Relaxed structures: amorphous Ti91Zr9 oxide

A learned potential made each cell by melting and quenching, and DFT then relaxed it at 0 K.

A cell of the glass, with its volume free (O66Ti30Zr3), relaxed in r2SCAN+rVV10:
99
Lattice="10.3707 0 0 0 10.3707 0 0 0 10.3707" pbc="T T T"
Ti 4.281 3.109 0.081
O 0.815 4.209 0.068
Ti 9.692 7.379 0.177
O 0.512 9.124 0.166
Ti 1.888 5.878 0.485
O 2.889 7.461 0.459
O 8.814 3.279 0.937
O 0.602 1.363 0.953
O 5.358 7.05 1.022
O 2.716 2.97 1.229
O 5.591 9.673 1.241
Ti 4.04 8.798 1.339
Ti 9.022 1.412 1.354
O 0.297 6.366 1.56
O 8.262 7.774 1.619
O 7.231 5.178 1.708
Ti 5.677 1.06 1.774
Ti 1.079 10.016 1.782
O 3.015 0.124 1.904
O 4.969 3.014 1.884
O 7.388 1.116 2.208
O 2.55 5.476 2.235
Ti 6.789 6.818 2.232
O 9.619 10.152 2.232
Ti 8.307 4.052 2.72
O 1.368 8.519 2.757
Ti 3.392 3.834 2.863
O 3.879 8.38 3.137
Ti 8.326 9.124 3.103
O 9.456 2.43 3.233
Ti 0.841 5.515 3.17
O 1.38 3.756 3.475
O 6.596 8.488 3.47
O 5.15 0.617 3.562
O 1.313 0.847 3.588
Ti 3.244 0.771 3.659
O 9.361 5.236 3.674
O 7.145 3.363 3.886
O 4.564 4.827 3.94
O 6.907 6.108 4.06
O 9.288 8.075 4.138
O 3.361 2.507 4.199
Ti 0.454 2.304 4.341
Ti 2.144 8.132 4.343
O 8.33 0.053 4.564
O 1.412 6.432 4.568
Ti 6.074 4.584 4.907
Zr 5.144 8.834 4.885
O 3.167 9.882 5.035
Ti 6.856 1.426 5.177
Ti 8.539 6.474 5.244
O 3.652 7.312 5.255
O 5.515 2.742 5.439
O 0.892 9.045 5.502
O 0.207 3.545 5.814
Ti 9.413 9.571 5.767
O 6.116 10.331 5.933
O 0.01 1.021 6.034
O 7.55 5.163 6.243
O 9.961 6.198 6.23
O 8.231 8.054 6.25
O 8.052 2.145 6.271
O 2.419 1.78 6.401
Ti 3.886 2.922 6.373
Ti 1.862 0.069 6.542
O 2.826 4.586 6.501
O 5.614 7.689 6.523
O 5.185 4.833 6.786
Ti 1.016 5.231 6.778
Ti 3.835 6.36 6.784
Ti 9.652 2.624 7.158
O 2.059 6.813 7.286
O 8.614 10.1 7.478
O 3.268 9.778 7.569
O 4.71 1.989 7.662
Zr 7.005 8.467 7.838
Ti 6.747 4.809 7.96
O 0.841 9.676 8.048
O 0.172 4.354 8.087
O 8.166 3.614 8.391
O 4.099 7.111 8.567
O 6.608 6.487 8.69
O 5.881 9.819 8.688
Ti 4.447 0.482 8.785
O 0.029 1.905 8.752
Zr 2.255 8.372 8.964
Ti 9.6 10.071 9.022
O 2.97 2.154 9.321
O 8.695 8.393 9.291
O 5.641 4.318 9.493
O 0.848 6.823 9.526
Ti 9.374 4.201 9.708
Ti 4.941 6.107 9.846
O 8.837 5.824 9.981
O 3.426 9.701 10.006
O 3.444 4.974 10.134
O 8.562 0.665 10.182
Ti 1.435 2.49 10.171
O 5.236 1.511 10.296

A cell of the glass, with its volume free (O66Ti30Zr3), relaxed in r2SCAN+rVV10:
99
Lattice="10.2984 0 0 0 10.2984 0 0 0 10.2984" pbc="T T T"
Ti 9.17 2.386 0.208
Ti 6.055 3.583 0.243
Ti 2.67 7.045 0.152
O 2.02 2.851 0.289
Ti 7.339 7.098 0.455
Ti 6.601 0.411 0.633
O 4.345 4.063 0.99
Ti 0.208 5.346 1.115
O 2.609 8.743 1.124
O 7.491 2.409 1.169
O 0.997 7.013 1.203
O 6.99 8.825 1.206
O 9.957 9.235 1.255
O 3.536 0.867 1.454
O 3.782 6.564 1.505
Ti 1.696 1.693 1.631
O 10.167 1.882 1.618
O 8.704 6.025 1.675
O 6.393 4.262 2.113
Ti 1.018 8.674 2.25
O 6.313 6.776 2.289
O 6.183 0.678 2.428
Ti 4.751 5.355 2.416
O 0.869 4.512 2.531
O 2.667 2.464 3.024
Ti 7.029 2.487 3.001
Ti 6.287 8.685 2.993
Ti 7.667 5.492 3.137
O 1.514 10.29 3.089
Ti 4.208 1.043 3.226
O 4.519 9.403 3.293
O 8.346 3.817 3.587
O 3.545 4.826 3.665
O 0.468 7.632 3.668
O 7.983 8.958 3.74
O 5.34 2.544 3.84
Ti 1.819 3.853 4.038
O 8.184 1.485 4.052
O 6.051 5.242 4.378
O 8.258 6.417 4.63
O 5.717 7.737 4.59
O 0.782 2.13 4.676
O 3.387 0.738 4.835
Ti 9.476 7.972 4.833
Ti 1.366 0.398 5.031
O 9.992 9.84 5.076
O 6.163 0.033 5.201
O 0.386 4.614 5.171
Ti 7.901 10.279 5.167
Zr 9.244 2.952 5.312
Zr 4.701 3.932 5.386
Zr 4.419 9.201 5.446
O 2.683 3.907 5.736
Ti 6.59 6.59 5.798
O 2.399 8.847 5.831
O 7.924 8.266 6.261
O 7.867 4.03 6.359
O 8.517 1.289 6.463
O 0.074 7.683 6.458
O 5.189 2.459 6.657
O 5.301 5.347 6.711
Ti 1.153 4.693 6.906
O 1.462 0.87 6.972
O 5.289 7.788 6.961
O 2.188 6.261 7.156
O 10.118 3.312 7.29
Ti 1.769 7.954 7.329
O 4.404 10.182 7.271
O 7.489 6.207 7.612
Ti 8.956 7.515 7.78
O 9.94 5.702 7.852
Ti 8.591 4.359 7.96
Ti 5.027 1.507 8.12
O 2.197 3.566 8.146
O 9.077 9.496 8.135
O 6.545 0.164 8.231
Ti 8.229 0.886 8.209
Ti 5.171 8.867 8.425
Ti 1.543 1.775 8.461
Ti 5.546 5.734 8.543
O 7.866 2.754 8.832
O 4.984 3.851 8.895
O 0.799 8.262 8.935
O 3.307 8.486 8.933
O 3.358 1.33 8.95
O 10.026 1.398 9.052
O 3.861 5.968 9.259
O 5.991 7.435 9.457
Ti 3.121 4.139 9.718
O 8.694 7.547 9.694
Ti 10.108 9.635 9.781
O 6.86 5.192 9.926
O 5.679 1.812 10.002
O 1.457 0.356 10.128
O 1.754 5.347 10.138
O 8.304 0.422 10.241
O 9.621 4.122 10.22
O 5.102 9.755 10.176
Ti 3.261 10.052 10.288
